Relaxed structures from a DFT study of these cases:
- Mo in place of one Rh atom in the top plane of the Rh(111) surface
- Mo in place of one Rh atom 2.2 Å below the Rh(111) surface
- Mo in place of one Rh atom 4.3 Å below the Rh(111) surface

They can include metastable forms, forms that only their symmetry keeps from distorting, and reference structures, such as a clean host or a free molecule. Many lattices were held, and may come from another functional. Learned potentials proposed many of the starting structures, and made any amorphous part.

A slab (1 Mo and 53 Rh atoms), relaxed in rev-vdW-DF2 with the first 18 atoms held:
54
Lattice="8.0755 0 0 -4.0377 6.9936 0 0 0 24.5" pbc="T T F"
Rh 1.346 0.777 5.5
Rh 4.038 0.777 5.5
Rh 6.73 0.777 5.5
Rh 0 3.108 5.5
Rh 2.692 3.108 5.5
Rh 5.384 3.108 5.5
Rh -1.346 5.439 5.5
Rh 1.346 5.439 5.5
Rh 4.038 5.439 5.5
Rh 0 0 7.698
Rh 2.692 0 7.698
Rh 5.384 0 7.698
Rh -1.346 2.331 7.698
Rh 1.346 2.331 7.698
Rh 4.038 2.331 7.698
Rh -2.692 4.662 7.698
Rh 0 4.662 7.698
Rh 2.692 4.662 7.698
Rh 0.003 1.554 9.879
Rh 2.689 1.554 9.878
Rh 5.384 1.554 9.858
Rh -1.344 3.888 9.878
Rh 1.346 3.885 9.877
Rh 4.036 3.888 9.878
Rh -2.692 6.216 9.884
Rh -0.001 6.213 9.879
Rh 2.693 6.213 9.879
Rh 1.346 0.779 12.094
Rh 4.047 0.782 12.064
Rh 6.72 0.782 12.064
Rh -0.004 3.105 12.096
Rh 2.696 3.105 12.096
Rh 5.384 3.097 12.064
Rh -1.343 5.438 12.094
Rh 1.346 5.444 12.096
Rh 4.035 5.438 12.093
Rh 5.384 0.01 14.267
Rh 1.346 2.335 14.29
Rh 4.046 2.327 14.267
Rh 6.722 2.327 14.267
Rh -2.691 4.673 14.3
Rh 0.004 4.661 14.29
Rh 2.689 4.661 14.29
Rh -4.029 6.989 14.3
Rh -1.354 6.989 14.301
Rh 5.383 1.555 16.429
Rh 1.345 3.886 16.45
Mo -2.692 6.216 16.361
Rh 0.019 1.533 16.452
Rh 2.671 1.533 16.452
Rh -1.355 3.914 16.452
Rh 4.046 3.914 16.451
Rh -0.029 6.21 16.452
Rh 2.72 6.21 16.451

A slab (1 Mo and 53 Rh atoms), relaxed in rev-vdW-DF2 with the first 18 atoms held:
54
Lattice="8.0755 0 0 -4.0377 6.9936 0 0 0 24.5" pbc="T T F"
Rh 1.346 0.777 5.5
Rh 4.038 0.777 5.5
Rh 6.73 0.777 5.5
Rh 0 3.108 5.5
Rh 2.692 3.108 5.5
Rh 5.384 3.108 5.5
Rh -1.346 5.439 5.5
Rh 1.346 5.439 5.5
Rh 4.038 5.439 5.5
Rh 0 0 7.698
Rh 2.692 0 7.698
Rh 5.384 0 7.698
Rh -1.346 2.331 7.698
Rh 1.346 2.331 7.698
Rh 4.038 2.331 7.698
Rh -2.692 4.662 7.698
Rh 0 4.662 7.698
Rh 2.692 4.662 7.698
Rh 0 1.555 9.88
Rh 2.694 1.555 9.878
Rh 5.382 1.555 9.878
Rh -1.338 3.89 9.867
Rh 1.337 3.89 9.867
Rh 4.038 3.883 9.879
Rh -2.691 6.216 9.88
Rh 0 6.206 9.867
Rh 2.69 6.216 9.88
Rh 1.345 0.777 12.089
Rh 4.038 0.787 12.092
Rh 6.73 0.777 12.089
Rh 0 3.111 12.098
Rh 2.701 3.103 12.092
Rh 5.375 3.103 12.092
Rh -1.344 5.438 12.098
Rh 1.344 5.438 12.098
Rh 4.038 5.44 12.089
Rh 0 0 14.266
Rh 2.71 0.03 14.273
Rh 5.365 0.03 14.273
Rh 1.381 2.332 14.273
Mo 4.038 2.331 14.343
Rh 6.695 2.332 14.273
Rh 2.708 4.632 14.273
Rh 5.367 4.632 14.273
Rh 0 4.662 14.28
Rh 0 1.545 16.412
Rh 2.706 1.562 16.445
Rh 5.37 1.562 16.445
Rh -1.343 3.888 16.435
Rh 1.342 3.888 16.435
Rh 4.037 3.869 16.445
Rh -2.7 6.221 16.412
Rh -0.001 6.212 16.435
Rh 2.699 6.221 16.412

A slab (1 Mo and 53 Rh atoms), relaxed in rev-vdW-DF2 with the first 18 atoms held:
54
Lattice="8.0755 0 0 -4.0377 6.9936 0 0 0 24.5" pbc="T T F"
Rh 1.346 0.777 5.5
Rh 4.038 0.777 5.5
Rh 6.73 0.777 5.5
Rh 0 3.108 5.5
Rh 2.692 3.108 5.5
Rh 5.384 3.108 5.5
Rh -1.346 5.439 5.5
Rh 1.346 5.439 5.5
Rh 4.038 5.439 5.5
Rh 0 0 7.698
Rh 2.692 0 7.698
Rh 5.384 0 7.698
Rh -1.346 2.331 7.698
Rh 1.346 2.331 7.698
Rh 4.038 2.331 7.698
Rh -2.692 4.662 7.698
Rh 0 4.662 7.698
Rh 2.692 4.662 7.698
Rh -0.004 1.552 9.884
Rh 2.692 1.56 9.882
Rh 5.388 1.552 9.884
Rh -1.346 3.895 9.891
Rh 1.351 3.882 9.882
Rh 4.033 3.882 9.882
Rh -2.684 6.212 9.891
Rh -0.008 6.212 9.891
Rh 2.692 6.221 9.884
Rh 1.361 0.752 12.096
Rh 4.023 0.752 12.096
Rh 6.73 0.777 12.095
Rh -0.014 3.134 12.096
Rh 2.692 3.108 12.095
Rh 5.398 3.134 12.096
Mo -1.346 5.439 12.101
Rh 1.317 5.439 12.096
Rh 4.067 5.439 12.096
Rh 5.386 0.001 14.278
Rh 8.073 0.001 14.278
Rh 1.351 2.334 14.281
Rh 4.033 2.334 14.281
Rh 6.729 2.329 14.278
Rh -2.684 4.667 14.277
Rh -0.009 4.667 14.277
Rh 2.692 4.657 14.281
Rh -1.346 6.984 14.277
Rh 0.007 1.558 16.431
Rh 5.377 1.558 16.431
Rh -1.346 3.885 16.44
Rh -2.692 6.217 16.44
Rh 0 6.217 16.44
Rh 2.692 6.208 16.431
Rh 2.692 1.568 16.467
Rh 1.358 3.878 16.467
Rh 4.026 3.878 16.467
